Relaxed structures from a DFT study of the 180° domain wall on (10-10) in wurtzite Ga0.815Sc0.185N

They can include metastable forms and reference structures, such as a clean host or a free molecule. Learned potentials proposed many of the starting structures, and made any amorphous part.

The alloy with the wall at one place (Ga88N108Sc20), relaxed in r2SCAN+rVV10:
216
Lattice="10.3982 0 -0.0023 0 9.7247 -0.0019 -0.0053 1.6158 25.3557" pbc="T T T"
N 2.9 2.238 0.944
N 8.013 5.579 0.915
N 2.775 5.66 0.924
N 8.098 8.699 0.897
Ga 4.867 2.281 1.026
Ga 10.057 2.343 1.005
Ga 4.806 5.636 1.015
Sc 10.134 5.589 0.957
N 2.861 8.814 1.031
Ga 4.84 8.809 1.034
Ga 10.072 8.817 0.981
N 8.066 2.418 1.062
Ga 7.434 7.164 1.838
N 0.245 0.715 1.892
Ga 2.222 0.707 1.869
N 5.425 0.688 1.95
Sc 7.489 0.651 1.897
Sc 2.343 3.924 1.939
N 5.399 3.974 1.912
Ga 7.402 4.026 1.873
Ga 2.236 7.224 1.909
N 5.478 7.202 1.925
N 0.287 3.874 1.954
N 0.303 7.301 1.97
N 2.849 0.816 3.726
N 8.085 4.092 3.697
N 2.914 7.088 3.728
N 8.048 7.207 3.704
N 8.117 0.61 3.843
Ga 4.8 0.738 3.792
Ga 10.052 0.699 3.788
Ga 4.831 3.972 3.831
Ga 10.031 3.972 3.769
Ga 4.851 7.165 3.777
Ga 10.008 7.224 3.78
N 2.897 3.962 3.936
N 0.242 2.343 4.715
N 5.402 2.344 4.719
Ga 2.219 2.353 4.744
Sc 7.488 2.367 4.684
N 0.275 5.587 4.671
Ga 2.234 5.574 4.734
N 5.49 5.583 4.728
Ga 7.452 5.635 4.668
N 0.239 8.822 4.703
Sc 2.305 8.808 4.715
N 5.416 8.807 4.705
Ga 7.418 8.759 4.697
Ga 10.056 5.599 6.521
N 8.11 5.667 6.492
N 8.084 8.698 6.516
Ga 10.031 8.793 6.533
N 2.798 2.321 6.617
Ga 4.769 2.343 6.569
N 8.165 2.384 6.6
Ga 10.09 2.353 6.595
N 2.858 5.596 6.588
Ga 4.809 5.582 6.576
Ga 4.84 8.816 6.596
N 2.895 8.832 6.704
N 5.462 0.733 7.42
N 0.319 7.2 7.398
N 0.206 0.691 7.529
Sc 7.534 0.686 7.513
N 0.26 3.991 7.52
Ga 2.233 3.982 7.515
N 5.367 3.958 7.514
Sc 7.458 4.023 7.544
Ga 2.259 7.194 7.523
N 5.449 7.187 7.519
Ga 7.414 7.177 7.486
Ga 2.193 0.709 7.559
N 2.795 0.737 9.403
Sc 4.869 0.73 9.403
Ga 10.033 0.733 9.43
N 2.856 3.977 9.367
Ga 4.811 3.987 9.399
Ga 10.056 3.962 9.411
N 2.842 7.181 9.391
Ga 4.828 7.171 9.398
N 7.997 7.171 9.352
Sc 10.079 7.208 9.365
N 8.058 0.715 9.529
N 8.113 4.001 9.5
N 0.27 2.343 10.293
Ga 2.217 2.375 10.281
Ga 2.251 5.561 10.336
N 5.444 5.577 10.338
Ga 2.238 8.821 10.301
Ga 7.427 8.762 10.326
N 5.503 2.449 10.372
Ga 7.449 2.393 10.351
N 0.313 5.519 10.356
Ga 7.407 5.593 10.355
N 5.482 8.725 10.365
N 0.297 8.906 10.382
N 2.897 2.441 12.095
Ga 10.034 2.357 12.143
N 2.897 8.73 12.115
N 8.104 8.711 12.127
Ga 4.84 2.4 12.206
N 8.102 2.428 12.152
N 2.882 5.579 12.199
Ga 4.83 5.578 12.217
N 8.07 5.595 12.205
Ga 10.024 5.58 12.175
Ga 4.833 8.768 12.203
Ga 10.04 8.806 12.212
N 0.256 3.961 12.985
Ga 2.227 3.964 13.038
Ga 2.237 7.195 13.048
N 5.481 3.983 13.119
Ga 7.465 3.97 13.059
N 0.255 7.183 13.093
N 5.457 7.182 13.106
Ga 7.446 7.198 13.072
N 5.35 10.445 13.106
Sc 7.524 10.435 13.109
N 0.146 10.456 13.144
Sc 2.313 10.455 13.094
Sc 0.237 3.919 15.043
N 2.342 3.863 14.983
N 7.615 3.851 15.002
N 2.325 7.308 14.993
N 7.52 7.347 15.006
Ga 5.588 3.925 15.066
Ga 0.341 7.245 15.071
Ga 5.553 7.261 15.056
Ga 0.339 10.425 15.114
Ga 5.52 10.447 15.076
N 2.318 10.468 15.146
N 7.488 10.465 15.16
Sc 2.976 5.573 15.905
Ga 2.953 2.333 15.994
N 4.918 2.336 15.97
Ga 8.146 2.293 16.037
N 5.097 5.593 15.954
Sc 8.052 5.612 15.973
N 10.149 5.675 16.026
N 4.9 8.841 15.976
N 10.107 8.826 15.987
Ga 2.95 8.86 15.955
Ga 8.158 8.878 15.975
N 10.081 2.221 16.078
Ga 5.553 2.327 17.828
Ga 0.37 8.852 17.844
N 2.309 8.896 17.78
Ga 5.566 8.86 17.831
N 7.508 8.907 17.808
Ga 0.365 2.304 17.89
N 2.319 2.334 17.865
N 7.509 2.347 17.89
N 2.307 5.509 17.852
Ga 0.37 5.575 17.878
Ga 5.565 5.572 17.865
N 7.5 5.486 17.957
N 4.878 3.942 18.659
Ga 2.958 10.438 18.748
Ga 2.935 3.942 18.761
Ga 8.183 3.915 18.828
N 10.138 3.941 18.779
Sc 2.894 7.216 18.835
N 5.015 7.232 18.773
Sc 8.15 7.222 18.828
N 10.262 7.218 18.822
N 10.105 10.432 18.799
N 4.923 10.451 18.786
Ga 8.147 10.459 18.775
Sc 5.544 3.934 20.626
Ga 0.352 3.964 20.643
N 2.319 4.028 20.618
N 2.289 10.309 20.574
Ga 0.344 10.393 20.639
N 7.536 10.418 20.635
N 7.634 3.927 20.705
Ga 0.362 7.211 20.723
Ga 5.562 7.24 20.67
Ga 5.567 10.417 20.662
N 2.291 7.215 20.822
N 7.509 7.204 20.777
N 4.861 5.653 21.51
N 4.926 2.241 21.645
Sc 2.858 2.283 21.601
Ga 8.208 2.28 21.581
N 10.201 2.315 21.598
Ga 2.929 5.593 21.6
Ga 8.194 5.581 21.605
N 10.152 5.562 21.586
Ga 2.973 8.819 21.62
N 4.931 8.832 21.613
Ga 8.143 8.827 21.614
N 10.094 8.831 21.589
N 7.518 2.189 23.4
N 7.53 5.654 23.416
Ga 0.363 8.837 23.428
N 7.5 8.807 23.45
Ga 5.569 2.239 23.49
Ga 0.356 2.325 23.519
N 2.378 5.55 23.496
Ga 0.391 5.556 23.453
Sc 5.468 5.63 23.481
N 2.308 8.861 23.461
Ga 5.551 8.854 23.501
N 2.291 2.303 23.589
N 10.152 7.201 24.244
Ga 8.154 7.217 24.319
Ga 2.908 7.251 24.349
Ga 8.167 10.367 24.328
N 5.013 3.85 24.433
Ga 2.966 3.902 24.391
Sc 8.072 3.94 24.37
N 10.18 3.961 24.39
N 4.878 7.324 24.447
Ga 2.926 10.422 24.432
N 4.914 10.418 24.43
N 10.147 10.422 24.366

The alloy with the wall at one place (Ga88N108Sc20), relaxed in r2SCAN+rVV10:
216
Lattice="10.3982 0 0.0043 0 9.7247 -0.0018 0.0107 1.616 25.3544" pbc="T T T"
N 8.069 2.447 0.94
N 2.858 2.49 0.886
N 2.764 8.713 0.895
N 8.051 8.733 0.917
Ga 4.828 2.402 0.959
Ga 10.052 2.387 0.997
Ga 4.864 5.586 0.983
Ga 10.05 5.568 1.037
Ga 4.795 8.793 0.972
Sc 10.155 8.782 0.964
N 2.896 5.608 1.06
N 8.072 5.606 1.073
Sc 7.42 0.709 1.846
N 5.295 0.737 1.858
N 0.23 0.812 1.946
Sc 2.324 0.759 1.859
N 0.28 3.97 1.905
Ga 2.227 4.016 1.867
N 5.487 3.978 1.888
Ga 7.439 4.004 1.89
Ga 2.244 7.159 1.945
N 5.465 7.201 1.878
Ga 7.431 7.199 1.912
N 0.31 7.085 1.997
N 2.874 4.04 3.693
Ga 4.812 4.006 3.738
N 8.084 4.046 3.722
Ga 4.83 7.193 3.739
N 2.877 0.638 3.832
N 8.09 0.642 3.805
Ga 4.809 0.71 3.762
Ga 10.03 0.722 3.809
Ga 10.028 3.989 3.769
N 2.874 7.213 3.804
N 8.075 7.2 3.777
Ga 10.029 7.17 3.809
N 5.516 8.812 4.551
N 0.172 2.363 4.73
N 5.328 2.368 4.696
Sc 7.451 2.359 4.73
N 0.275 5.574 4.725
Ga 2.239 5.58 4.674
N 5.473 5.593 4.688
Ga 7.432 5.6 4.676
N 0.246 8.805 4.709
Ga 2.21 8.802 4.726
Ga 7.457 8.787 4.691
Sc 2.283 2.364 4.761
N 2.906 5.459 6.503
N 8.047 5.552 6.535
Sc 4.925 8.827 6.534
Ga 4.818 2.376 6.61
Ga 10.034 2.357 6.618
Ga 4.853 5.529 6.563
Ga 10.008 5.569 6.565
N 7.998 8.799 6.595
Ga 9.986 8.802 6.571
N 2.848 8.88 6.563
N 2.876 2.329 6.748
N 8.101 2.369 6.678
N 0.237 0.691 7.465
Ga 2.197 0.703 7.536
N 5.524 0.814 7.482
Ga 7.454 0.754 7.504
N 0.276 3.99 7.496
Ga 2.232 3.957 7.539
N 5.478 3.96 7.528
Ga 7.431 3.97 7.522
Ga 7.424 7.13 7.504
N 0.181 7.188 7.498
Sc 2.259 7.157 7.508
N 5.452 7.095 7.571
Ga 10.022 0.723 9.32
N 8.071 0.805 9.333
Ga 10.034 3.994 9.348
N 8.087 7.051 9.322
N 2.767 0.683 9.409
Sc 4.862 0.738 9.445
N 2.879 3.972 9.387
Ga 4.832 3.976 9.401
N 8.092 3.974 9.35
Ga 10.022 7.131 9.382
N 2.889 7.178 9.485
Ga 4.84 7.166 9.451
N 0.228 2.346 10.129
Ga 2.192 2.358 10.229
Ga 7.407 5.516 10.247
Ga 7.499 2.391 10.258
N 0.295 5.561 10.312
Ga 2.284 5.558 10.334
N 5.425 5.559 10.307
N 0.134 8.805 10.292
Ga 2.185 8.784 10.281
Sc 7.607 8.794 10.324
N 5.527 2.453 10.366
N 5.502 8.736 10.354
N 7.686 2.337 12.225
Sc 0.174 2.36 12.199
N 2.283 2.412 12.16
N 7.475 5.459 12.174
N 2.301 8.738 12.195
Ga 5.636 2.368 12.292
Ga 5.509 5.539 12.26
Ga 0.389 5.592 12.294
N 2.375 5.561 12.288
Ga 0.327 8.775 12.282
Ga 5.586 8.811 12.3
N 7.552 8.879 12.377
Ga 2.963 3.924 13.129
Ga 2.978 7.198 13.128
Sc 2.911 10.453 13.143
N 5 10.465 13.144
N 4.93 3.935 13.195
Ga 8.158 3.973 13.158
N 10.09 4.077 13.24
Sc 8.133 7.11 13.185
N 4.95 7.183 13.18
N 10.198 7.181 13.196
Ga 8.189 10.464 13.209
N 10.157 10.342 13.26
N 2.303 3.843 14.97
Ga 0.361 3.944 15.046
Ga 5.586 3.948 15.047
N 7.544 3.964 15.005
Ga 0.407 7.228 15.049
N 2.356 7.298 14.986
Ga 5.567 10.484 15.024
N 7.503 10.575 15.006
N 7.484 7.084 15.123
Ga 5.549 7.163 15.068
Ga 0.391 10.418 15.106
N 2.332 10.441 15.152
N 4.967 8.841 15.938
Ga 2.966 2.328 15.989
N 4.922 2.346 15.97
N 10.127 2.328 15.967
Ga 8.164 2.39 15.95
N 4.964 5.539 15.962
Ga 8.186 5.519 15.987
Sc 2.899 5.558 15.966
N 10.19 5.592 15.985
Ga 2.99 8.839 15.99
Sc 8.115 8.839 15.965
N 10.203 8.802 16.032
Ga 0.399 2.335 17.808
N 2.361 2.356 17.848
Ga 5.549 2.355 17.826
N 7.486 2.413 17.766
Ga 5.571 5.54 17.809
N 7.516 5.486 17.805
Ga 5.517 8.834 17.826
Ga 0.38 5.577 17.856
Ga 0.446 8.816 17.869
N 2.405 8.815 17.865
N 7.45 8.835 17.885
N 2.323 5.557 17.96
Ga 8.148 3.936 18.737
N 10.097 3.942 18.663
N 4.933 7.179 18.668
Ga 2.997 3.941 18.807
N 4.953 3.953 18.792
Ga 2.97 7.188 18.786
Sc 8.152 7.167 18.817
N 10.241 7.202 18.806
N 10.236 10.445 18.776
Ga 2.978 10.461 18.775
N 4.952 10.46 18.793
Sc 8.145 10.497 18.815
N 2.392 3.918 20.643
N 7.582 3.937 20.638
Sc 0.316 3.961 20.637
N 2.349 10.472 20.626
Ga 5.59 3.926 20.661
Ga 0.414 7.217 20.672
N 2.409 7.204 20.674
Sc 5.466 7.205 20.687
Ga 0.392 10.435 20.654
Ga 5.556 10.472 20.691
N 7.529 7.203 20.784
N 7.497 10.461 20.771
Ga 3.003 2.333 21.582
N 4.957 2.344 21.61
Ga 8.157 2.325 21.647
N 10.103 2.257 21.622
Ga 2.976 5.519 21.563
N 4.917 5.462 21.64
Ga 8.166 5.568 21.602
N 10.118 5.675 21.649
Ga 8.175 8.845 21.608
N 10.144 8.82 21.553
Ga 2.962 8.881 21.558
N 4.893 8.935 21.654
Ga 0.384 2.331 23.443
N 2.338 2.337 23.438
N 2.304 5.486 23.37
N 7.51 5.462 23.408
Ga 0.367 8.837 23.405
N 2.299 8.911 23.359
N 7.513 8.913 23.423
Ga 5.576 2.334 23.485
N 7.525 2.342 23.501
Ga 5.573 5.518 23.469
Ga 0.368 5.564 23.481
Ga 5.571 8.876 23.479
Ga 2.962 3.954 24.303
Ga 2.944 10.44 24.302
Ga 8.178 10.448 24.33
N 10.151 10.439 24.261
N 4.946 3.934 24.368
Ga 8.172 3.946 24.351
N 10.158 3.938 24.37
Sc 2.881 7.204 24.36
N 5.052 7.194 24.369
Sc 8.096 7.192 24.379
N 10.265 7.214 24.42
N 4.924 10.46 24.383

The alloy with the wall at one place (Ga88N108Sc20), relaxed in r2SCAN+rVV10:
216
Lattice="10.3982 0 0 0 9.7247 0 0.0212 1.6114 25.3547" pbc="T T T"
N 8.074 2.448 0.945
N 2.862 2.493 0.883
N 2.767 8.714 0.895
N 8.056 8.737 0.923
Ga 4.833 2.405 0.951
Ga 10.056 2.388 0.999
Ga 4.869 5.588 0.974
Ga 10.055 5.57 1.041
Ga 4.801 8.795 0.966
Sc 10.16 8.785 0.966
N 2.9 5.61 1.057
N 8.078 5.607 1.079
N 5.299 0.74 1.847
Sc 7.423 0.712 1.853
Sc 2.333 0.762 1.858
N 0.283 3.97 1.915
Ga 2.231 4.018 1.864
N 5.494 3.983 1.875
Ga 7.445 4.004 1.895
Ga 2.248 7.16 1.942
N 5.473 7.201 1.866
Ga 7.438 7.202 1.915
N 0.239 0.814 1.955
N 0.315 7.088 2.005
N 2.883 4.042 3.687
Ga 4.824 4.01 3.724
N 8.091 4.046 3.731
Ga 4.841 7.194 3.725
N 2.889 0.646 3.831
N 8.1 0.647 3.813
Ga 4.824 0.72 3.753
Ga 10.039 0.724 3.817
Ga 10.036 3.99 3.781
N 2.882 7.215 3.8
N 8.086 7.202 3.782
Ga 10.039 7.174 3.819
N 5.537 8.814 4.518
N 5.356 2.38 4.667
Sc 7.475 2.358 4.75
N 0.281 5.577 4.74
Ga 2.241 5.581 4.664
N 5.484 5.598 4.676
Ga 7.442 5.604 4.677
N 0.251 8.809 4.728
Ga 2.212 8.806 4.714
Ga 7.473 8.791 4.691
N 0.169 2.362 4.752
Sc 2.276 2.37 4.752
N 2.916 5.449 6.486
Ga 4.853 5.521 6.549
N 8.074 5.561 6.545
Sc 4.919 8.815 6.49
N 2.859 8.879 6.543
Ga 4.829 2.395 6.575
Ga 10.032 5.575 6.593
N 8.026 8.802 6.606
Ga 10.02 8.81 6.611
N 2.902 2.344 6.73
Ga 10.053 2.342 6.66
N 8.128 2.352 6.717
N 5.491 0.808 7.376
N 0.293 0.695 7.487
Ga 2.286 0.709 7.497
Ga 7.45 0.744 7.495
N 0.278 3.983 7.486
Ga 2.265 3.959 7.509
N 5.489 3.963 7.482
Ga 7.468 3.972 7.501
N 5.405 7.097 7.534
Ga 7.433 7.135 7.476
N 0.203 7.19 7.517
Sc 2.322 7.154 7.5
Ga 0.388 0.703 9.439
Sc 5.379 0.745 9.428
N 7.477 0.782 9.418
Ga 0.329 3.979 9.436
N 7.519 3.964 9.435
N 7.506 7.084 9.409
N 2.437 0.7 9.469
N 2.311 3.989 9.461
Ga 5.538 3.991 9.464
Ga 5.527 7.112 9.49
Ga 0.349 7.183 9.483
N 2.325 7.155 9.555
N 10.087 2.331 10.206
Ga 2.952 2.397 10.348
Ga 8.14 2.355 10.273
Ga 8.157 5.526 10.33
Sc 8.12 8.82 10.333
N 4.896 2.467 10.435
N 4.884 5.547 10.393
Ga 2.945 5.554 10.412
N 10.118 5.571 10.389
N 4.926 8.693 10.427
Ga 2.964 8.757 10.392
N 10.207 8.828 10.367
N 7.463 5.467 12.142
N 7.603 2.341 12.187
Sc 0.242 2.36 12.211
N 2.301 2.414 12.165
Ga 5.609 2.364 12.245
Ga 5.531 5.535 12.236
N 2.337 8.74 12.214
Ga 0.394 8.778 12.247
Ga 0.394 5.59 12.26
N 2.35 5.556 12.279
Ga 5.552 8.805 12.278
N 7.489 8.878 12.298
Ga 8.133 3.963 13.147
N 4.992 10.464 13.149
Ga 2.969 3.932 13.158
N 4.936 3.939 13.199
N 10.074 4.069 13.223
Sc 8.119 7.131 13.169
Ga 2.976 7.183 13.164
N 4.953 7.166 13.193
N 10.199 7.191 13.173
N 10.142 10.339 13.237
Sc 2.918 10.457 13.187
Ga 8.153 10.461 13.172
N 2.287 3.839 14.981
Ga 0.342 3.944 15.039
Ga 5.579 3.945 15.043
N 7.537 3.96 14.999
Ga 0.391 7.226 15.035
N 2.342 7.291 15.004
Ga 5.563 10.482 15.018
N 7.5 10.565 14.985
N 7.483 7.085 15.107
Ga 5.544 7.158 15.069
Ga 0.367 10.413 15.097
N 2.31 10.437 15.173
Ga 8.155 2.383 15.94
N 4.96 8.839 15.941
Ga 2.957 2.325 15.999
N 4.914 2.342 15.971
N 10.117 2.325 15.96
N 4.959 5.535 15.968
Ga 8.179 5.518 15.979
Sc 2.894 5.552 15.979
N 10.18 5.591 15.976
Ga 2.982 8.834 16.002
Sc 8.107 8.837 15.965
N 10.191 8.798 16.025
Ga 0.39 2.333 17.805
Ga 5.542 2.352 17.825
N 7.479 2.409 17.758
Ga 5.566 5.538 17.811
N 7.511 5.485 17.799
Ga 5.51 8.832 17.827
N 2.353 2.355 17.855
Ga 0.371 5.576 17.852
Ga 0.438 8.814 17.867
N 2.398 8.813 17.872
N 7.444 8.833 17.885
N 2.315 5.554 17.968
Ga 8.143 3.933 18.731
N 10.091 3.94 18.656
N 4.927 7.176 18.67
Ga 2.992 3.939 18.812
N 4.948 3.949 18.793
Ga 2.965 7.186 18.79
Sc 8.147 7.164 18.817
N 10.235 7.2 18.802
N 10.23 10.443 18.772
Ga 2.973 10.459 18.779
N 4.947 10.458 18.794
Sc 8.139 10.495 18.814
N 2.387 3.917 20.646
N 7.58 3.936 20.635
Sc 0.311 3.96 20.636
N 2.345 10.471 20.629
Ga 5.587 3.924 20.66
Ga 0.41 7.216 20.673
N 2.405 7.202 20.677
Sc 5.463 7.204 20.688
Ga 0.388 10.434 20.654
Ga 5.553 10.471 20.69
N 7.527 7.202 20.785
N 7.494 10.46 20.772
Ga 3 2.333 21.583
N 4.955 2.344 21.609
Ga 8.155 2.324 21.647
N 10.101 2.257 21.619
Ga 2.974 5.518 21.564
N 4.915 5.461 21.637
Ga 8.165 5.566 21.602
N 10.116 5.673 21.646
Ga 8.173 8.844 21.61
N 10.142 8.819 21.551
Ga 2.96 8.88 21.559
N 4.891 8.934 21.652
Ga 0.384 2.331 23.445
N 2.337 2.337 23.439
N 2.303 5.486 23.37
N 7.512 5.462 23.41
Ga 0.366 8.838 23.407
N 2.298 8.911 23.36
N 7.514 8.913 23.426
Ga 5.576 2.334 23.482
N 7.526 2.343 23.503
Ga 5.574 5.518 23.465
Ga 0.367 5.563 23.483
Ga 5.572 8.875 23.477
Ga 2.962 3.954 24.301
Ga 2.944 10.441 24.301
Ga 8.18 10.448 24.334
N 10.152 10.439 24.26
N 4.946 3.935 24.363
Ga 8.173 3.946 24.355
N 10.16 3.938 24.37
Sc 2.879 7.205 24.358
N 5.05 7.194 24.361
Sc 8.1 7.192 24.383
N 10.269 7.213 24.42
N 4.925 10.46 24.378

The alloy with the wall at one place (Ga88N108Sc20), relaxed in r2SCAN+rVV10:
216
Lattice="10.3982 0 0 0 9.7247 0 0.0212 1.6114 25.3547" pbc="T T T"
N 8.079 2.449 0.942
N 2.87 2.491 0.893
N 2.774 8.714 0.901
N 8.062 8.733 0.921
Ga 4.839 2.402 0.964
Ga 10.062 2.388 0.996
Ga 4.875 5.587 0.988
Ga 10.06 5.569 1.038
Ga 4.806 8.794 0.977
Sc 10.166 8.782 0.964
N 2.907 5.61 1.065
N 8.082 5.608 1.078
Sc 7.433 0.71 1.85
N 5.308 0.738 1.863
N 0.24 0.813 1.95
Sc 2.333 0.761 1.865
N 0.29 3.97 1.91
Ga 2.238 4.017 1.873
N 5.499 3.979 1.892
Ga 7.451 4.005 1.895
N 5.477 7.202 1.882
Ga 7.443 7.2 1.917
N 0.32 7.086 2.004
Ga 2.254 7.161 1.951
N 2.885 4.043 3.698
Ga 4.822 4.008 3.741
N 8.096 4.048 3.727
Ga 4.841 7.196 3.741
N 2.888 0.64 3.836
N 8.101 0.644 3.81
Ga 4.82 0.712 3.766
Ga 10.042 0.724 3.81
Ga 10.04 3.99 3.771
N 2.885 7.216 3.808
N 8.086 7.202 3.783
Ga 10.04 7.173 3.813
N 5.528 8.814 4.553
N 0.186 2.364 4.736
N 5.337 2.372 4.7
Sc 7.46 2.361 4.735
N 0.285 5.574 4.734
Ga 2.249 5.583 4.678
N 5.485 5.596 4.69
Ga 7.445 5.602 4.683
N 0.258 8.809 4.718
Ga 2.223 8.805 4.732
Ga 7.469 8.79 4.696
Sc 2.296 2.366 4.769
N 2.915 5.462 6.503
N 8.059 5.554 6.543
Sc 4.938 8.825 6.534
Ga 4.829 2.38 6.613
Ga 10.044 2.359 6.618
Ga 4.861 5.531 6.561
Ga 10.018 5.568 6.571
N 8.01 8.802 6.599
Ga 9.997 8.809 6.576
N 2.863 8.886 6.567
N 8.112 2.373 6.68
N 2.887 2.332 6.756
N 0.245 0.699 7.484
Ga 2.208 0.705 7.548
N 5.544 0.815 7.474
Ga 7.477 0.758 7.513
N 0.283 3.986 7.51
Ga 2.243 3.963 7.548
N 5.489 3.967 7.529
Ga 7.444 3.971 7.533
Ga 7.441 7.132 7.514
N 0.19 7.194 7.502
Sc 2.271 7.161 7.513
N 5.465 7.092 7.579
Ga 10.052 0.736 9.344
N 8.085 0.814 9.346
N 8.099 7.069 9.334
N 2.773 0.68 9.415
Sc 4.858 0.733 9.418
N 2.883 3.994 9.387
Ga 4.84 3.998 9.392
N 8.086 3.966 9.361
Ga 10.041 3.977 9.356
Ga 4.845 7.148 9.448
Ga 10.038 7.15 9.375
N 2.885 7.169 9.484
N 0.289 2.355 10.203
Ga 2.229 2.365 10.257
Ga 7.442 2.392 10.29
Ga 7.427 5.523 10.288
N 0.297 5.565 10.319
N 0.196 8.809 10.321
Ga 2.189 8.784 10.329
Sc 7.557 8.805 10.322
N 5.496 2.452 10.364
Ga 2.251 5.563 10.364
N 5.471 5.559 10.369
N 5.489 8.731 10.373
N 2.87 2.442 12.093
N 8.113 5.456 12.095
N 2.88 8.703 12.129
N 8.002 2.332 12.158
Sc 10.087 2.31 12.204
Ga 4.829 2.415 12.185
N 2.876 5.569 12.224
Ga 4.83 5.568 12.235
Ga 10.045 5.559 12.174
Ga 4.824 8.737 12.2
Ga 10.072 8.84 12.251
N 8.128 8.931 12.299
Ga 7.45 3.935 13.057
N 0.279 4.035 13.144
Ga 2.251 3.964 13.083
N 5.461 3.967 13.135
Sc 7.541 7.144 13.124
N 0.202 7.178 13.101
Ga 2.227 7.183 13.07
N 5.433 7.172 13.147
N 5.299 10.441 13.091
Ga 7.361 10.505 13.07
N 0.375 10.362 13.179
Sc 2.482 10.43 13.168
N 2.326 3.845 15.026
N 7.582 3.966 15.01
N 2.322 7.298 15.011
N 7.448 10.578 14.987
Ga 0.353 3.944 15.083
Ga 5.59 3.95 15.084
Ga 0.348 7.221 15.074
Ga 5.56 7.17 15.098
Ga 0.439 10.417 15.12
Ga 5.493 10.479 15.072
N 7.54 7.099 15.154
N 2.4 10.446 15.241
Ga 8.167 2.375 15.913
Sc 8.129 8.874 15.938
Ga 2.988 2.345 16.029
N 10.131 2.311 15.956
N 4.927 2.362 15.996
N 4.984 5.548 15.972
Ga 8.196 5.514 15.981
Sc 2.92 5.57 15.961
N 10.179 5.585 15.985
Ga 2.994 8.814 16.014
N 4.96 8.823 15.961
N 10.207 8.822 16.021
Ga 0.406 2.33 17.813
Ga 5.571 2.354 17.845
N 7.504 2.406 17.751
Ga 5.585 5.539 17.825
N 7.524 5.481 17.805
Ga 5.534 8.831 17.843
N 2.365 2.359 17.877
Ga 0.394 5.574 17.86
Ga 0.454 8.815 17.875
N 2.409 8.805 17.887
N 7.464 8.842 17.872
N 2.336 5.555 17.962
Ga 8.159 3.93 18.73
N 10.108 3.939 18.656
N 4.944 7.176 18.68
Ga 3.005 3.944 18.82
N 4.963 3.951 18.802
Ga 2.979 7.181 18.799
Sc 8.158 7.169 18.805
N 10.248 7.198 18.799
N 10.245 10.441 18.775
Ga 2.986 10.457 18.785
N 4.962 10.458 18.8
Sc 8.155 10.496 18.815
N 7.594 3.933 20.636
Sc 0.324 3.958 20.639
N 2.359 10.47 20.636
N 2.4 3.92 20.655
Ga 5.601 3.925 20.669
Ga 0.421 7.215 20.674
N 2.417 7.199 20.685
Sc 5.48 7.203 20.697
Ga 0.402 10.433 20.659
Ga 5.565 10.47 20.699
N 7.543 7.202 20.778
N 7.506 10.46 20.773
Ga 3.012 2.333 21.589
N 4.966 2.343 21.616
Ga 8.166 2.323 21.649
N 10.113 2.256 21.621
Ga 2.986 5.519 21.574
N 4.928 5.46 21.647
Ga 8.177 5.566 21.599
N 10.128 5.673 21.646
Ga 8.185 8.843 21.609
N 10.154 8.818 21.552
Ga 2.972 8.878 21.566
N 4.902 8.932 21.66
Ga 0.395 2.33 23.447
N 2.348 2.336 23.445
N 2.314 5.486 23.38
N 7.522 5.461 23.408
Ga 0.377 8.835 23.409
N 2.309 8.909 23.366
N 7.524 8.912 23.424
Ga 5.586 2.333 23.49
N 7.535 2.341 23.504
Ga 5.585 5.517 23.475
Ga 0.378 5.564 23.484
Ga 5.582 8.875 23.485
Ga 2.972 3.953 24.311
Ga 2.954 10.44 24.308
Ga 8.188 10.446 24.333
N 10.161 10.438 24.26
N 4.957 3.933 24.374
Ga 8.182 3.946 24.353
N 10.168 3.937 24.369
Sc 2.892 7.204 24.367
N 5.064 7.193 24.374
Sc 8.106 7.191 24.383
N 10.274 7.213 24.419
N 4.935 10.459 24.388
